Relaxed structures from a DFT study of Zn on Mo's site in free-standing monolayer 2H-MoTe2

They can include metastable forms and reference structures, such as a clean host or a free molecule. Learned potentials proposed many of the starting structures, and made any amorphous part.

A slab (Mo35Te72Zn, charge -1, net moment 3 μB), relaxed in r2SCAN+rVV10:
108
Lattice="21.2375 0 0 -10.6187 18.3922 0 0 0 20" pbc="T T F"
Te -0.035 2.337 7.996
Te -8.612 17.192 7.995
Te 3.543 2.045 8.131
Te 1.79 5.226 8.13
Te -5.198 17.328 8.129
Te 7.106 2.039 8.188
Te 10.638 2.044 8.228
Te 5.32 5.134 8.188
Te 8.862 5.116 8.22
Te 12.398 5.108 8.243
Te 15.93 5.104 8.247
Te -1.804 5.214 8.153
Te -3.544 8.201 8.225
Te 0.003 8.22 8.216
Te 3.554 8.215 8.206
Te 7.09 8.19 8.228
Te 10.623 8.182 8.243
Te 14.16 8.175 8.238
Te -5.288 11.222 8.225
Te -1.753 11.249 8.22
Te 12.386 11.243 8.247
Te 1.781 11.261 8.229
Te 5.311 11.252 8.243
Te -7.004 14.222 8.151
Te -3.498 14.284 8.216
Te 0.024 14.303 8.229
Te -1.727 17.362 8.207
Te 1.782 17.365 8.244
Te 14.17 2.033 8.257
Te 17.702 1.992 8.287
Te 8.846 11.254 8.257
Te 3.552 14.312 8.272
Te 7.061 14.311 8.268
Te 10.576 14.334 8.287
Te 5.307 17.352 8.27
Te 8.908 17.403 8.462
Zn 0.381 0.22 9.582
Mo 5.309 3.064 9.946
Mo 1.784 3.194 9.883
Mo -6.96 18.34 9.882
Mo 10.623 0.001 10.025
Mo 8.853 3.064 10.005
Mo 12.391 3.063 10.037
Mo -1.812 3.237 9.969
Mo 7.081 6.134 10.005
Mo 10.621 6.132 10.028
Mo 14.164 6.139 10.035
Mo -3.532 6.172 10.022
Mo -0.002 6.154 9.976
Mo 3.542 6.164 9.983
Mo -5.305 9.198 10.031
Mo -1.769 9.219 10.019
Mo 1.783 9.215 10.013
Mo 5.313 9.199 10.025
Mo 8.849 9.199 10.036
Mo 12.399 9.196 10.035
Mo -7.039 12.247 10.022
Mo -3.519 12.25 10.019
Mo 0.006 12.264 10.028
Mo 3.536 12.254 10.045
Mo -8.72 15.203 9.967
Mo -5.29 15.313 9.976
Mo -1.746 15.328 10.013
Mo 1.762 15.327 10.045
Mo -3.509 18.377 9.983
Mo 15.928 3.07 10.051
Mo 7.058 12.255 10.056
Mo 10.623 12.258 10.05
Mo 8.757 15.247 10.14
Mo 5.305 15.323 10.09
Mo 3.524 18.376 10.057
Mo 6.966 18.353 10.141
Te -0.034 2.044 11.607
Te -8.868 17.342 11.604
Te 3.489 2.014 11.67
Te 7.053 2.041 11.768
Te 10.607 2.048 11.817
Te 14.159 2.046 11.839
Te 17.745 2.079 11.825
Te 1.772 5.117 11.767
Te 5.295 5.086 11.768
Te 8.839 5.103 11.805
Te 12.39 5.112 11.824
Te 15.943 5.126 11.825
Te -1.759 5.175 11.823
Te -3.531 8.195 11.825
Te 0.01 8.18 11.79
Te 3.541 8.17 11.808
Te 7.077 8.161 11.816
Te 10.622 8.174 11.824
Te 14.165 8.178 11.831
Te -5.286 11.236 11.825
Te -1.76 11.245 11.825
Te 1.764 11.234 11.829
Te 5.297 11.218 11.841
Te 8.852 11.239 11.838
Te 12.411 11.243 11.825
Te -7.016 14.282 11.823
Te -3.529 14.31 11.79
Te -0.007 14.302 11.829
Te 3.514 14.29 11.849
Te 10.673 14.327 11.823
Te -5.302 17.367 11.767
Te -1.773 17.373 11.808
Te 1.746 17.369 11.841
Te 7.021 14.245 11.921
Te 5.23 17.349 11.92
Te 8.672 17.267 12.005

A slab (Mo35Te72Zn, charge -1, net moment 5 μB), relaxed in r2SCAN+rVV10:
108
Lattice="21.2375 0 0 -10.6187 18.3922 0 0 0 20" pbc="T T F"
Te 0.064 2.285 8.087
Te -1.767 5.216 8.131
Te 1.803 5.237 8.123
Te 6.987 14.216 8.123
Te 8.675 17.199 8.087
Te 5.221 17.318 8.131
Te 7.081 2.026 8.226
Te 10.624 2.042 8.199
Te 14.166 2.032 8.186
Te 17.749 2.017 8.204
Te 5.315 5.11 8.21
Te 8.854 5.102 8.214
Te 12.4 5.105 8.204
Te 15.945 5.112 8.186
Te -3.541 8.202 8.195
Te 0.003 8.222 8.198
Te 3.552 8.202 8.199
Te 7.089 8.171 8.203
Te 10.63 8.177 8.214
Te 14.165 8.175 8.199
Te -5.302 11.239 8.217
Te 1.759 11.249 8.194
Te 5.294 11.219 8.199
Te 8.853 11.238 8.209
Te -1.768 11.255 8.198
Te 12.407 11.251 8.226
Te -7.013 14.289 8.17
Te -3.528 14.301 8.241
Te -0.009 14.3 8.198
Te 3.502 14.283 8.198
Te -5.26 17.326 8.171
Te -1.763 17.368 8.217
Te 1.748 17.362 8.195
Te 3.526 2.011 8.274
Te 10.643 14.337 8.274
Te -8.908 17.407 8.508
Zn 20.801 0.254 9.8
Mo -1.738 3.239 9.937
Mo 6.948 18.282 9.937
Mo 10.625 0.007 10.001
Mo 5.333 3.082 10.01
Mo 8.865 3.052 10.005
Mo 12.401 3.052 9.989
Mo 15.939 3.062 9.963
Mo 1.807 3.307 9.97
Mo 7.083 6.137 10.001
Mo 10.631 6.126 9.999
Mo 14.178 6.131 9.989
Mo -3.523 6.158 9.98
Mo 0.016 6.174 9.976
Mo 3.542 6.172 9.996
Mo -1.772 9.223 9.995
Mo 1.778 9.222 9.995
Mo 5.318 9.194 9.999
Mo 8.848 9.194 10.001
Mo 12.411 9.193 10.005
Mo 15.928 9.192 10.001
Mo -3.524 12.243 10.012
Mo 3.524 12.246 9.995
Mo 7.048 12.243 9.996
Mo 10.619 12.237 10.01
Mo -7.044 12.28 10.02
Mo -0.002 12.265 10.001
Mo 8.661 15.178 9.97
Mo -5.302 15.325 10.038
Mo -1.743 15.326 10.012
Mo 1.748 15.32 9.994
Mo 5.283 15.295 9.976
Mo -3.536 18.357 10.021
Mo 3.527 18.369 9.98
Mo -8.668 15.179 10.062
Mo -6.859 18.314 10.062
Te 17.77 2.005 11.684
Te 0.061 2.144 11.705
Te 8.796 17.271 11.705
Te 7.086 2.038 11.798
Te 10.639 2.046 11.798
Te 14.19 2.033 11.768
Te 3.507 2.062 11.754
Te 5.311 5.123 11.795
Te 8.858 5.106 11.789
Te 12.409 5.1 11.781
Te 15.956 5.091 11.769
Te -1.757 5.167 11.799
Te 1.783 5.216 11.837
Te -3.533 8.18 11.788
Te 0.002 8.203 11.779
Te 3.547 8.199 11.795
Te 7.087 8.173 11.799
Te 10.628 8.172 11.789
Te 14.169 8.16 11.798
Te -5.292 11.219 11.805
Te -1.757 11.24 11.808
Te 1.765 11.246 11.8
Te 5.295 11.226 11.795
Te 8.84 11.235 11.795
Te 12.399 11.24 11.798
Te 6.996 14.244 11.837
Te -3.506 14.288 11.801
Te 0.009 14.298 11.808
Te 3.518 14.293 11.779
Te 10.589 14.328 11.753
Te -8.725 17.301 11.774
Te 5.269 17.335 11.798
Te -1.741 17.37 11.805
Te 1.771 17.366 11.788
Te -6.988 14.249 11.913
Te -5.213 17.324 11.913

A slab (Mo35Te72Zn, charge -1, net moment 3 μB), relaxed in HSE06:
108
Lattice="21.0747 0 0 -10.5374 18.2512 0 0 0 20" pbc="T T F"
Te -0.061 2.268 8.089
Te -8.603 17.064 8.088
Te 3.532 2.039 8.156
Te 7.043 2.026 8.211
Te 10.545 2.027 8.224
Te 14.058 2.008 8.246
Te 1.769 5.126 8.195
Te 5.276 5.086 8.211
Te 8.79 5.074 8.218
Te 12.3 5.065 8.239
Te 15.808 5.07 8.237
Te -1.783 5.181 8.16
Te -3.516 8.137 8.226
Te 0.005 8.144 8.223
Te 3.517 8.136 8.206
Te 7.028 8.118 8.224
Te 10.537 8.119 8.239
Te 14.05 8.111 8.228
Te -5.248 11.137 8.226
Te 5.262 11.149 8.234
Te -1.745 11.159 8.218
Te 1.756 11.162 8.222
Te 8.768 11.17 8.246
Te 12.296 11.154 8.237
Te -6.941 14.115 8.159
Te -3.481 14.183 8.222
Te 0.008 14.19 8.222
Te 6.964 14.179 8.187
Te -5.213 17.219 8.194
Te -1.732 17.229 8.206
Te 1.75 17.233 8.234
Te 5.225 17.192 8.188
Te 17.587 2.002 8.295
Te 3.505 14.191 8.258
Te 10.527 14.228 8.294
Te 8.86 17.281 8.562
Zn 0.697 0.403 9.828
Mo 3.594 0.026 9.948
Mo 1.819 3.099 9.949
Mo 10.531 0 10.013
Mo 5.266 3.04 9.977
Mo 8.788 3.048 10.003
Mo 12.294 3.028 10.02
Mo 15.793 3.052 10.028
Mo -1.769 3.252 9.996
Mo -3.507 6.121 10.016
Mo -0.022 6.111 9.995
Mo 3.522 6.124 9.994
Mo 7.034 6.087 10.003
Mo 10.536 6.082 10.015
Mo 14.055 6.094 10.02
Mo -1.753 9.148 10.013
Mo 1.769 9.14 10.009
Mo 5.265 9.119 10.013
Mo 8.77 9.132 10.019
Mo 12.306 9.125 10.02
Mo 15.804 9.124 10.018
Mo 3.502 12.148 10.023
Mo 10.541 12.149 10.027
Mo -6.99 12.153 10.015
Mo -3.491 12.158 10.012
Mo 0.001 12.168 10.015
Mo 6.989 12.18 10.031
Mo -8.604 15.092 9.994
Mo -5.255 15.175 9.994
Mo -1.737 15.212 10.009
Mo 1.735 15.209 10.023
Mo 5.267 15.208 10.046
Mo -3.472 18.238 9.994
Mo 3.506 18.214 10.032
Mo 8.61 15.052 10.069
Mo 6.804 18.181 10.07
Te 8.696 17.187 11.729
Te 3.506 2.023 11.755
Te 7.018 2.027 11.772
Te 10.529 2.029 11.8
Te 14.05 2.016 11.807
Te 17.603 2.044 11.768
Te -0.047 2.147 11.757
Te 1.765 5.078 11.763
Te 5.265 5.064 11.772
Te 8.779 5.068 11.796
Te 12.295 5.067 11.798
Te 15.811 5.081 11.806
Te -1.762 5.166 11.845
Te -3.51 8.135 11.806
Te 0.01 8.127 11.788
Te 3.512 8.114 11.804
Te 7.022 8.103 11.8
Te 10.536 8.114 11.798
Te 14.052 8.112 11.812
Te -5.246 11.144 11.805
Te 1.748 11.15 11.81
Te 5.253 11.131 11.811
Te -1.747 11.158 11.81
Te 8.771 11.159 11.806
Te 12.307 11.152 11.805
Te -6.944 14.142 11.844
Te -3.494 14.195 11.788
Te -0.007 14.19 11.81
Te 3.485 14.179 11.803
Te 10.572 14.221 11.767
Te -8.703 17.137 11.754
Te -5.257 17.24 11.762
Te -1.754 17.235 11.804
Te 1.729 17.234 11.811
Te 6.94 14.141 11.912
Te 5.18 17.19 11.912

A slab (Mo35Te72Zn, charge -1, net moment 3 μB), relaxed in HSE06:
108
Lattice="21.0747 0 0 -10.5374 18.2512 0 0 0 20" pbc="T T F"
Te -0.026 2.307 8.048
Te -8.551 17.074 8.046
Te 1.773 5.185 8.149
Te -5.161 17.194 8.149
Te 3.507 2.025 8.173
Te 7.045 2.02 8.21
Te 10.549 2.027 8.239
Te 5.271 5.091 8.21
Te 8.787 5.073 8.235
Te -1.79 5.175 8.167
Te -3.52 8.138 8.234
Te 3.521 8.149 8.221
Te 7.029 8.122 8.239
Te 14.047 8.11 8.247
Te -0.001 8.152 8.232
Te -5.25 11.133 8.234
Te -1.745 11.16 8.232
Te 1.759 11.169 8.239
Te 5.26 11.157 8.248
Te -6.95 14.113 8.165
Te -3.477 14.174 8.232
Te 0.015 14.19 8.239
Te -1.72 17.226 8.222
Te 1.754 17.228 8.248
Te 14.052 2.015 8.261
Te 17.563 1.984 8.287
Te 12.297 5.067 8.251
Te 15.805 5.068 8.253
Te 10.537 8.116 8.251
Te 8.771 11.162 8.261
Te 12.292 11.153 8.253
Te 3.512 14.195 8.276
Te 6.986 14.181 8.255
Te 10.499 14.219 8.288
Te 5.238 17.212 8.256
Te 8.767 17.229 8.408
Zn 0.273 0.157 9.67
Mo 1.777 3.192 9.917
Mo -6.884 18.194 9.916
Mo 10.538 -0.001 10.029
Mo 5.27 3.042 9.967
Mo 8.782 3.038 10.013
Mo 12.29 3.038 10.037
Mo 15.798 3.046 10.044
Mo -1.803 3.219 9.976
Mo -3.51 6.127 10.025
Mo -0.004 6.105 9.99
Mo 3.509 6.121 9.997
Mo 7.022 6.087 10.013
Mo 10.536 6.083 10.031
Mo 14.05 6.09 10.036
Mo -5.268 9.125 10.033
Mo -1.762 9.146 10.024
Mo 1.764 9.145 10.02
Mo 5.268 9.127 10.029
Mo 8.775 9.125 10.037
Mo 12.299 9.124 10.036
Mo -6.986 12.149 10.025
Mo -3.497 12.152 10.024
Mo 0.001 12.168 10.032
Mo 3.502 12.155 10.044
Mo 10.538 12.158 10.044
Mo -8.648 15.08 9.975
Mo -5.252 15.195 9.989
Mo -1.736 15.207 10.02
Mo 1.74 15.207 10.044
Mo -3.482 18.23 9.997
Mo 6.991 12.155 10.051
Mo 8.669 15.11 10.112
Mo 5.257 15.202 10.077
Mo 3.485 18.229 10.051
Mo 6.884 18.206 10.112
Te -0.028 2.067 11.643
Te -8.763 17.194 11.641
Te 3.466 2.001 11.688
Te 7.002 2.022 11.775
Te 10.525 2.03 11.814
Te 14.046 2.026 11.827
Te 17.6 2.052 11.805
Te -1.754 5.136 11.826
Te 1.757 5.096 11.788
Te 5.252 5.053 11.775
Te 8.77 5.063 11.804
Te 12.292 5.07 11.819
Te 15.815 5.082 11.817
Te -3.51 8.131 11.823
Te 0.004 8.119 11.791
Te 3.511 8.114 11.809
Te 7.02 8.1 11.814
Te 10.536 8.11 11.818
Te 14.051 8.112 11.825
Te -5.25 11.145 11.822
Te 1.746 11.149 11.826
Te 5.25 11.132 11.835
Te -1.751 11.156 11.822
Te 8.777 11.152 11.826
Te 12.309 11.156 11.817
Te -6.965 14.164 11.827
Te -3.504 14.195 11.791
Te -0.009 14.189 11.826
Te 3.484 14.179 11.835
Te 10.577 14.218 11.803
Te -5.246 17.224 11.788
Te -1.755 17.235 11.809
Te 1.729 17.232 11.836
Te 6.96 14.135 11.904
Te 5.185 17.212 11.903
Te 8.601 17.133 11.954

A slab (Mo35Te72Zn, charge -1, net moment 1 μB), relaxed in HSE06:
108
Lattice="21.0747 0 0 -10.5374 18.2512 0 0 0 20" pbc="T T F"
Te -6.968 14.169 8.138
Te 7.039 2.016 8.228
Te 10.55 2.026 8.208
Te 14.063 2.012 8.212
Te 3.531 2.054 8.23
Te 0.066 2.185 8.212
Te -1.751 5.138 8.168
Te 5.276 5.09 8.218
Te 8.79 5.067 8.213
Te 12.307 5.063 8.218
Te 15.824 5.059 8.217
Te 1.782 5.169 8.168
Te -3.515 8.124 8.213
Te -0.001 8.139 8.219
Te 3.517 8.142 8.199
Te 7.031 8.114 8.21
Te 10.545 8.113 8.217
Te 14.054 8.105 8.203
Te -5.264 11.146 8.212
Te 5.245 11.135 8.204
Te -1.758 11.159 8.198
Te 1.74 11.158 8.204
Te 8.771 11.152 8.211
Te 12.302 11.16 8.223
Te 6.934 14.12 8.155
Te -3.506 14.192 8.234
Te -0.009 14.186 8.201
Te 3.478 14.176 8.215
Te 8.628 17.101 8.202
Te -5.211 17.208 8.156
Te -1.74 17.23 8.2
Te 1.733 17.226 8.208
Te 5.184 17.191 8.166
Te 17.62 2 8.267
Te 10.528 14.219 8.258
Te -8.761 17.244 8.371
Mo 10.532 -0.001 9.998
Zn 20.726 0.162 10.011
Mo 8.806 3.038 9.998
Mo 12.308 3.026 9.998
Mo 15.808 3.032 9.999
Mo 5.296 3.065 10
Mo -1.723 3.205 10.001
Mo 1.841 3.239 10.001
Mo -3.493 6.101 9.999
Mo -0.001 6.111 9.999
Mo 3.516 6.147 9.999
Mo 7.039 6.095 9.998
Mo 10.546 6.081 9.998
Mo 14.066 6.087 9.998
Mo 1.764 9.146 9.998
Mo 5.267 9.126 9.998
Mo 8.78 9.129 9.998
Mo 12.313 9.121 9.998
Mo 15.795 9.121 9.998
Mo -1.762 9.152 9.998
Mo -3.503 12.147 9.998
Mo 6.983 12.143 9.998
Mo 10.527 12.147 9.999
Mo -6.997 12.193 9.999
Mo -0.014 12.168 9.998
Mo 3.491 12.151 9.997
Mo -8.628 15.075 10.001
Mo 8.601 15.054 10.001
Mo -5.293 15.209 10
Mo -1.734 15.215 9.998
Mo 1.728 15.197 9.998
Mo 5.234 15.179 9.999
Mo 6.854 18.148 10.001
Mo -6.82 18.247 10.001
Mo -3.488 18.204 9.999
Mo 3.484 18.224 9.999
Te -8.761 17.244 11.631
Te 17.618 2 11.734
Te 10.528 14.218 11.743
Te 7.04 2.016 11.77
Te 10.55 2.026 11.788
Te 14.062 2.012 11.785
Te 3.533 2.055 11.771
Te 0.067 2.191 11.795
Te -1.751 5.141 11.831
Te 5.277 5.091 11.78
Te 8.79 5.068 11.783
Te 12.307 5.063 11.778
Te 15.823 5.06 11.78
Te 1.782 5.172 11.831
Te -3.515 8.125 11.784
Te -0.001 8.14 11.778
Te 3.518 8.143 11.797
Te 7.031 8.115 11.786
Te 10.545 8.113 11.779
Te 14.054 8.104 11.793
Te -5.263 11.145 11.785
Te 5.244 11.135 11.791
Te -1.757 11.159 11.798
Te 1.74 11.158 11.791
Te 8.771 11.151 11.786
Te 12.302 11.159 11.775
Te 6.932 14.119 11.843
Te -3.505 14.192 11.764
Te -0.009 14.186 11.795
Te 3.477 14.175 11.781
Te 8.623 17.097 11.804
Te -5.21 17.208 11.844
Te -1.739 17.23 11.797
Te 1.733 17.226 11.788
Te 5.182 17.19 11.833
Te -6.967 14.168 11.862

A slab (Mo35Te72Zn, charge -1, net moment 5 μB), relaxed in HSE06:
108
Lattice="21.0747 0 0 -10.5374 18.2512 0 0 0 20" pbc="T T F"
Te 0.06 2.271 8.111
Te -1.758 5.18 8.136
Te 1.785 5.207 8.123
Te 6.92 14.102 8.123
Te 8.601 17.063 8.111
Te 5.172 17.183 8.136
Te 7.026 2.011 8.222
Te 10.541 2.027 8.199
Te 14.054 2.015 8.192
Te 17.61 2.001 8.222
Te 5.27 5.077 8.209
Te 8.783 5.063 8.215
Te 12.301 5.065 8.207
Te 15.819 5.072 8.192
Te -3.518 8.14 8.198
Te 3.52 8.143 8.2
Te 7.03 8.109 8.203
Te 10.544 8.114 8.215
Te 14.052 8.109 8.199
Te -0.002 8.162 8.202
Te -5.262 11.149 8.214
Te 5.245 11.131 8.2
Te 8.776 11.148 8.209
Te -1.757 11.167 8.197
Te 1.74 11.163 8.196
Te 12.309 11.161 8.222
Te -6.953 14.168 8.152
Te -3.499 14.188 8.234
Te -0.012 14.189 8.197
Te 3.468 14.172 8.202
Te -5.209 17.189 8.152
Te -1.749 17.234 8.214
Te 1.729 17.228 8.198
Te 3.496 2.006 8.274
Te 10.548 14.221 8.274
Te -8.811 17.255 8.464
Zn 20.648 0.247 9.849
Mo -1.729 3.23 9.945
Mo 6.875 18.134 9.945
Mo 10.538 0.008 9.994
Mo 8.795 3.027 9.997
Mo 12.301 3.028 9.985
Mo 15.808 3.041 9.965
Mo 5.296 3.063 9.999
Mo 1.789 3.3 9.968
Mo -3.501 6.115 9.978
Mo 0.011 6.134 9.975
Mo 3.511 6.131 9.99
Mo 7.024 6.092 9.995
Mo 10.545 6.079 9.992
Mo 14.065 6.084 9.985
Mo 5.273 9.123 9.994
Mo 8.774 9.122 9.995
Mo 12.313 9.122 9.997
Mo 15.8 9.121 9.994
Mo -1.763 9.155 9.99
Mo 1.759 9.154 9.991
Mo -3.5 12.148 10.002
Mo 6.984 12.145 9.99
Mo 10.532 12.134 9.999
Mo -6.991 12.184 10.007
Mo -0.007 12.172 9.995
Mo 3.489 12.151 9.991
Mo -8.593 15.055 10.032
Mo 8.574 15.052 9.968
Mo -5.261 15.205 10.018
Mo -1.733 15.208 10.002
Mo 1.727 15.201 9.99
Mo 5.231 15.174 9.975
Mo -6.797 18.166 10.032
Mo -3.509 18.214 10.007
Mo 3.491 18.226 9.978
Te 3.48 2.041 11.726
Te 17.625 1.992 11.677
Te 0.056 2.169 11.722
Te 10.51 14.217 11.725
Te 8.687 17.118 11.721
Te -8.689 17.184 11.705
Te 7.029 2.02 11.78
Te 10.552 2.03 11.785
Te 14.073 2.016 11.76
Te -1.751 5.142 11.797
Te 5.267 5.084 11.781
Te 8.785 5.066 11.775
Te 12.309 5.061 11.769
Te 15.828 5.056 11.759
Te 1.769 5.188 11.833
Te -3.513 8.123 11.777
Te -0.003 8.147 11.769
Te 3.516 8.139 11.784
Te 7.028 8.11 11.787
Te 10.543 8.11 11.775
Te 14.056 8.098 11.785
Te -5.256 11.135 11.789
Te 5.246 11.137 11.784
Te 8.768 11.148 11.78
Te -1.75 11.157 11.794
Te 1.744 11.161 11.789
Te 12.303 11.154 11.779
Te 6.929 14.125 11.833
Te -3.485 14.18 11.781
Te 0 14.189 11.794
Te 3.481 14.181 11.769
Te -1.734 17.236 11.789
Te 1.747 17.232 11.777
Te 5.209 17.197 11.797
Te -6.939 14.143 11.889
Te -5.18 17.189 11.889

A slab (Mo35Te72Zn, charge -1, net moment 1 μB), relaxed in HSE06:
108
Lattice="21.0747 0 0 -10.5374 18.2512 0 0 0 20" pbc="T T F"
Te -0.054 2.274 8.088
Te -6.927 14.104 8.124
Te -8.616 17.061 8.1
Te 3.512 2.029 8.171
Te 7.034 2.021 8.199
Te 10.542 2.028 8.211
Te 14.056 2.012 8.232
Te 5.267 5.084 8.2
Te 8.782 5.072 8.207
Te 12.295 5.065 8.223
Te 15.806 5.071 8.226
Te -1.781 5.179 8.157
Te 1.767 5.152 8.168
Te -3.514 8.136 8.209
Te 0.005 8.15 8.211
Te 3.518 8.142 8.196
Te 7.025 8.117 8.208
Te 10.534 8.119 8.225
Te 14.049 8.109 8.211
Te -5.245 11.132 8.214
Te -1.74 11.161 8.203
Te 1.758 11.166 8.208
Te 5.261 11.151 8.222
Te 8.767 11.168 8.231
Te 12.299 11.152 8.218
Te -3.474 14.181 8.209
Te 0.014 14.192 8.208
Te 3.509 14.196 8.247
Te 6.957 14.173 8.162
Te -5.205 17.207 8.173
Te -1.729 17.23 8.197
Te 1.757 17.237 8.223
Te 5.24 17.201 8.186
Te 17.584 2.013 8.273
Te 10.527 14.229 8.294
Te 8.86 17.259 8.52
Zn 0.557 0.347 9.836
Mo 1.793 3.156 9.943
Mo -6.936 18.229 9.939
Mo 10.536 0.003 10.001
Mo 5.266 3.042 9.967
Mo 8.783 3.043 9.991
Mo 12.292 3.031 10.007
Mo 15.792 3.049 10.017
Mo -1.781 3.242 9.989
Mo -3.507 6.124 10.002
Mo -0.017 6.118 9.984
Mo 3.513 6.13 9.984
Mo 7.026 6.088 9.991
Mo 10.533 6.08 10
Mo 14.05 6.093 10.005
Mo 1.768 9.148 9.997
Mo 5.268 9.121 10.001
Mo 8.764 9.13 10.005
Mo 12.308 9.125 10.004
Mo 15.806 9.116 10.003
Mo -1.756 9.15 9.999
Mo 10.544 12.136 10.011
Mo -6.988 12.153 9.999
Mo -3.486 12.157 9.998
Mo 0.006 12.17 10.002
Mo 3.502 12.152 10.011
Mo 6.988 12.184 10.018
Mo -8.566 15.069 9.978
Mo -5.25 15.169 9.98
Mo -1.73 15.21 9.995
Mo 1.739 15.212 10.011
Mo 5.274 15.207 10.035
Mo -3.478 18.231 9.982
Mo 3.513 18.223 10.02
Mo 8.585 15.044 10.056
Mo 6.831 18.204 10.06
Te 3.491 2.013 11.726
Te -0.046 2.164 11.747
Te 10.574 14.222 11.735
Te -8.72 17.131 11.728
Te 8.699 17.164 11.739
Te 7.012 2.022 11.76
Te 10.527 2.03 11.788
Te 14.047 2.021 11.797
Te 17.597 2.056 11.772
Te 1.763 5.108 11.774
Te 5.258 5.064 11.76
Te 8.773 5.066 11.781
Te 12.29 5.069 11.786
Te 15.808 5.084 11.79
Te -1.764 5.171 11.826
Te -3.509 8.136 11.794
Te 0.008 8.136 11.776
Te 3.513 8.123 11.791
Te 7.02 8.103 11.789
Te 10.534 8.114 11.781
Te 14.05 8.111 11.797
Te -5.244 11.139 11.787
Te 5.253 11.133 11.797
Te -1.744 11.16 11.797
Te 1.75 11.155 11.799
Te 8.772 11.158 11.791
Te 12.31 11.15 11.791
Te -6.932 14.132 11.847
Te -3.488 14.192 11.773
Te -0.002 14.191 11.798
Te 3.488 14.184 11.791
Te -5.248 17.225 11.761
Te -1.75 17.234 11.789
Te 1.736 17.238 11.799
Te 6.935 14.134 11.912
Te 5.195 17.199 11.892

A slab (Mo35Te72Zn, charge -2, net moment 2 μB), relaxed in r2SCAN+rVV10:
108
Lattice="21.2375 0 0 -10.6187 18.3922 0 0 0 20" pbc="T T F"
Te -0.05 2.335 7.958
Te -8.621 17.181 7.956
Te 3.575 2.064 8.075
Te -1.804 5.218 8.141
Te 1.783 5.191 8.146
Te -7.001 14.22 8.139
Te -5.232 17.341 8.146
Te 7.113 2.04 8.182
Te 10.644 2.04 8.228
Te 5.323 5.14 8.182
Te 8.867 5.12 8.212
Te 12.404 5.104 8.246
Te -3.546 8.196 8.229
Te 0.001 8.217 8.208
Te 3.546 8.211 8.194
Te 7.088 8.198 8.227
Te 10.622 8.19 8.246
Te 14.159 8.174 8.238
Te -5.294 11.223 8.229
Te -1.76 11.245 8.215
Te 1.772 11.256 8.226
Te 5.303 11.252 8.245
Te 12.378 11.255 8.25
Te -3.502 14.285 8.208
Te 0.015 14.299 8.226
Te -1.734 17.358 8.194
Te 1.778 17.359 8.245
Te 14.183 2.021 8.259
Te 17.732 1.965 8.325
Te 15.936 5.092 8.25
Te 8.841 11.272 8.259
Te 3.538 14.305 8.271
Te 7.04 14.316 8.263
Te 10.567 14.375 8.325
Te 5.301 17.332 8.265
Te 8.967 17.438 8.558
Zn 0.566 0.327 9.569
Mo 3.611 0.027 9.859
Mo 1.83 3.115 9.86
Mo 5.306 3.064 9.932
Mo 8.858 3.072 9.997
Mo 12.4 3.054 10.035
Mo -1.766 3.262 9.971
Mo 7.089 6.135 9.997
Mo 10.622 6.132 10.024
Mo 14.17 6.139 10.036
Mo -3.528 6.162 10.023
Mo -0.021 6.158 9.971
Mo 3.545 6.171 9.973
Mo -5.309 9.196 10.031
Mo -1.767 9.218 10.016
Mo 1.78 9.209 10.007
Mo 5.299 9.194 10.019
Mo 8.845 9.212 10.035
Mo 12.402 9.202 10.036
Mo 3.522 12.249 10.043
Mo -7.046 12.256 10.023
Mo -3.519 12.253 10.016
Mo -0.005 12.258 10.024
Mo -8.675 15.231 9.969
Mo -5.296 15.295 9.97
Mo -1.754 15.33 10.007
Mo 1.75 15.318 10.043
Mo -3.502 18.377 9.973
Mo -0.007 18.384 10.019
Mo 15.93 3.064 10.056
Mo 7.045 12.258 10.058
Mo 10.618 12.263 10.055
Mo 5.279 15.309 10.097
Mo 3.52 18.365 10.059
Mo 8.693 15.249 10.157
Mo 6.936 18.298 10.158
Te -0.036 2.028 11.613
Te -8.883 17.347 11.612
Te 3.51 2.026 11.689
Te 1.771 5.075 11.722
Te -5.339 17.388 11.721
Te 7.054 2.043 11.753
Te 10.606 2.043 11.807
Te 14.165 2.036 11.84
Te 17.774 2.061 11.803
Te 5.296 5.088 11.752
Te 8.841 5.104 11.801
Te 12.393 5.108 11.818
Te 15.947 5.117 11.827
Te -1.753 5.181 11.835
Te -3.53 8.192 11.819
Te 0.011 8.176 11.788
Te 3.532 8.161 11.805
Te 7.073 8.164 11.807
Te 10.62 8.179 11.818
Te 14.164 8.178 11.832
Te -5.29 11.239 11.819
Te -1.767 11.242 11.823
Te 1.753 11.226 11.823
Te 5.284 11.211 11.836
Te 8.845 11.249 11.839
Te 12.405 11.252 11.826
Te -7.009 14.284 11.835
Te -3.533 14.315 11.788
Te -0.021 14.297 11.823
Te 10.672 14.363 11.801
Te -1.785 17.371 11.805
Te 1.733 17.363 11.836
Te 6.988 14.235 11.944
Te 3.491 14.277 11.852
Te 5.204 17.327 11.944
Te 8.649 17.254 12.044
